Relaxed surfaces of Te3Ra2Sb2 (R-3m)

Miller indices refer to the conventional cell with roughly a = 5.2 Å, c = 39.4 Å. A slab's termination, or an adsorbate's site, needn't be the most stable one. Unless it was free, the lattice is the bulk crystal's, which may come from another functional.

A (01-15) slab (8 Ra, 8 Sb and 12 Te atoms), relaxed in r2SCAN+rVV10 with the first 14 atoms held:
28
Lattice="5.2509 0 0 2.6254 15.3044 0 0 0 29.2326" pbc="T T F"
Te 5.251 8.885 11.911
Sb 2.625 12.1 11.999
Ra 2.625 6.561 12.33
Te 5.251 4.045 12.641
Ra 2.625 1.529 12.952
Sb 5.251 11.293 13.283
Te 2.625 14.508 13.371
Te 2.625 6.633 15.861
Sb 5.251 9.848 15.949
Ra 5.251 4.309 16.281
Te 2.625 1.793 16.592
Ra 2.625 14.581 16.902
Sb 2.625 9.041 17.234
Te 5.251 12.257 17.322
Te 2.625 11.218 7.665
Sb 5.251 14.409 8.135
Ra 5.251 8.962 8.459
Te 2.625 6.39 8.752
Ra 5.251 3.961 9.053
Sb 2.625 13.461 9.268
Te 2.625 1.589 9.374
Te 5.251 4.248 19.858
Sb 2.625 7.681 19.965
Ra 2.625 1.877 20.179
Te 2.625 14.752 20.48
Ra 5.251 12.179 20.774
Sb 5.251 6.732 21.098
Te 2.625 9.924 21.568

A (01-15) slab (8 Ra, 8 Sb and 12 Te atoms), relaxed in r2SCAN+rVV10 with the first 14 atoms held:
28
Lattice="5.2509 0 0 2.6254 15.3044 0 0 0 29.2326" pbc="T T F"
Te 5.251 8.885 11.911
Sb 2.625 12.1 11.999
Ra 2.625 6.561 12.33
Te 5.251 4.045 12.641
Ra 2.625 1.529 12.952
Sb 5.251 11.293 13.283
Te 2.625 14.508 13.371
Te 2.625 6.633 15.861
Sb 5.251 9.848 15.949
Ra 5.251 4.309 16.281
Te 2.625 1.793 16.592
Ra 2.625 14.581 16.902
Sb 2.625 9.041 17.234
Te 5.251 12.257 17.322
Te 2.625 11.196 7.694
Sb 5.251 14.34 8.211
Ra 5.251 8.937 8.456
Te 2.625 6.365 8.756
Ra 5.251 3.926 9.054
Sb 2.625 13.443 9.291
Te 2.625 1.558 9.391
Te 5.251 4.279 19.842
Sb 2.625 7.699 19.942
Ra 2.625 1.912 20.178
Te 2.625 14.777 20.476
Ra 5.251 12.204 20.777
Sb 5.251 6.801 21.022
Te 2.625 9.946 21.539

A (01-12) slab (16 Ra, 16 Sb and 24 Te atoms), relaxed in r2SCAN+rVV10 with the first 32 atoms held:
56
Lattice="10.5018 0 0 0 13.6372 0 0 0 33.4235" pbc="T T F"
Te 0 7.194 12.163
Te 5.251 7.194 12.163
Te 2.625 1.389 12.394
Te 7.876 1.389 12.394
Sb 2.625 4.091 13.01
Sb 7.876 4.091 13.01
Ra 0 12.923 13.469
Ra 5.251 12.923 13.469
Te 2.625 10.604 14.495
Te 7.876 10.604 14.495
Ra 0 8.286 15.521
Ra 5.251 8.286 15.521
Sb 2.625 3.481 15.98
Sb 7.876 3.481 15.98
Te 2.625 6.183 16.596
Te 7.876 6.183 16.596
Te 0 0.378 16.827
Te 5.251 0.378 16.827
Sb 0 3.08 17.443
Sb 5.251 3.08 17.443
Ra 2.625 11.912 17.902
Ra 7.876 11.912 17.902
Te 0 9.594 18.929
Te 5.251 9.594 18.929
Ra 2.625 7.275 19.955
Ra 7.876 7.275 19.955
Sb 0 2.47 20.414
Sb 5.251 2.47 20.414
Te 0 5.172 21.03
Te 5.251 5.172 21.03
Te 2.625 13.004 21.261
Te 7.876 13.004 21.261
Te 5.385 2.38 7.739
Te 10.38 2.372 7.731
Sb 6.439 4.693 8.78
Sb 9.341 4.685 8.785
Ra 7.88 0.331 9.085
Ra 2.63 0.476 9.091
Te 0.032 11.647 10.13
Te 5.224 11.647 10.128
Ra 2.627 9.402 11.098
Ra 7.877 9.408 11.094
Sb 5.365 4.47 11.547
Sb 10.395 4.465 11.57
Sb 2.512 2.091 21.876
Sb 7.983 2.096 21.854
Ra 0 10.79 22.33
Ra 5.249 10.796 22.326
Te 2.653 8.551 23.295
Te 7.844 8.551 23.294
Ra 5.246 6.085 24.333
Ra 10.499 6.23 24.338
Sb 1.437 1.868 24.643
Sb 9.037 1.876 24.639
Te 2.491 4.181 25.685
Te 7.998 4.189 25.692

A (0001) slab (4 Ra, 4 Sb and 6 Te atoms), relaxed in r2SCAN+rVV10 with the first 6 atoms held:
14
Lattice="5.2509 0 0 0 9.0948 0 0 0 29.2811" pbc="T T F"
Ra 0 3.032 12.609
Ra 2.625 7.579 12.609
Te 0 0 14.641
Te 2.625 4.547 14.641
Ra 2.625 1.516 16.672
Ra 0 6.063 16.672
Sb 2.625 0.051 8.489
Sb 0 7.458 8.495
Te 2.625 1.543 10.792
Te 0 6.025 10.821
Te 0 3.005 18.49
Te 2.625 7.617 18.46
Sb 0 4.496 20.792
Sb 2.625 6.184 20.786

A (01-18) slab (8 Ra, 8 Sb and 12 Te atoms), relaxed in r2SCAN+rVV10 with the first 10 atoms held:
28
Lattice="5.2509 0 0 0 17.9953 0 0 0 28.5677" pbc="T T F"
Ra 0 11.325 11.919
Te 2.625 13.685 12.02
Sb 0 16.803 12.812
Sb 2.625 15.733 13.888
Te 0 0.855 14.68
Ra 2.625 3.215 14.781
Te 0 5.738 15.03
Ra 2.625 8.261 15.279
Te 0 10.621 15.38
Sb 2.625 13.738 16.172
Te 0 7.254 7.897
Ra 2.625 9.442 8.114
Te 0 12.029 8.445
Te 0 16.865 8.354
Ra 2.625 14.443 8.621
Sb 2.625 1.872 9.592
Sb 0 0.651 10.424
Ra 0 6.391 11.17
Te 2.625 3.957 11.352
Te 2.625 8.844 11.78
Sb 0 12.663 17.248
Ra 0 0.035 18.03
Te 2.625 15.627 18.21
Te 2.625 2.612 18.332
Ra 0 5.054 18.505
Sb 0 10.164 18.778
Te 2.625 7.446 18.941
Sb 2.625 9.867 20.311

A (0 1 -1 11) slab (8 Ra, 8 Sb and 12 Te atoms), relaxed in r2SCAN+rVV10 with the first 16 atoms held:
28
Lattice="5.2509 0 0 2.6254 21.326 0 0 0 30.9898" pbc="T T F"
Te 5.251 15.426 12.357
Te 2.625 2.338 12.962
Ra 5.251 4.652 13.434
Sb 2.625 18.38 13.63
Te 2.625 7.104 14.077
Sb 5.251 17.155 14.524
Ra 5.251 9.556 14.721
Te 2.625 11.871 15.192
Te 2.625 20.108 15.797
Ra 2.625 1.097 16.269
Sb 5.251 14.825 16.465
Te 5.251 3.549 16.912
Sb 2.625 13.599 17.36
Ra 2.625 6.001 17.556
Te 5.251 8.316 18.027
Te 5.251 16.553 18.633
Sb 5.251 3.482 9.239
Te 5.251 6.096 10.126
Sb 2.625 2.17 10.233
Ra 2.625 8.334 10.765
Te 5.251 10.676 11.331
Ra 2.625 13.153 12
Ra 2.625 18.826 18.99
Te 5.251 21.303 19.659
Ra 5.251 2.319 20.225
Sb 5.251 8.483 20.757
Te 2.625 4.558 20.864
Sb 2.625 7.171 21.751
